Relaxed surfaces of Zn2SeTe (P-4m2)

Miller indices refer to the conventional cell with roughly a = 4.1 Å, c = 5.8 Å. A slab's termination, or an adsorbate's site, needn't be the most stable one. Unless it was free, the lattice is the bulk crystal's, which may come from another functional.

A (112) slab (7 Se, 7 Te and 14 Zn atoms), relaxed in r2SCAN+rVV10:
28
Lattice="5.8402 0 0 0 8.2416 0 0 0 26.7778" pbc="T T F"
Te 2.997 2.113 6.831
Se 2.957 6.085 7.093
Zn 1.929 8.164 7.614
Zn 1.705 4.148 7.715
Zn 4.227 2.121 9.144
Zn 4.313 6.075 9.109
Te 5.765 0.002 9.216
Se 5.748 4.075 9.29
Se 2.858 2.02 11.251
Zn 1.406 4.014 11.272
Te 2.871 6.167 11.314
Zn 1.358 0.048 11.395
Zn 4.284 1.945 13.275
Te 5.761 4.085 13.389
Se 5.76 8.206 13.389
Zn 4.284 6.226 13.503
Zn 1.358 8.122 15.382
Te 2.871 2.003 15.464
Zn 1.406 4.156 15.506
Se 2.858 6.15 15.526
Se 5.748 4.095 17.487
Zn 4.227 6.049 17.634
Te 5.765 8.169 17.562
Zn 4.313 2.095 17.669
Zn 1.705 4.023 19.063
Zn 1.929 0.006 19.164
Se 2.957 2.086 19.685
Te 2.997 6.058 19.947
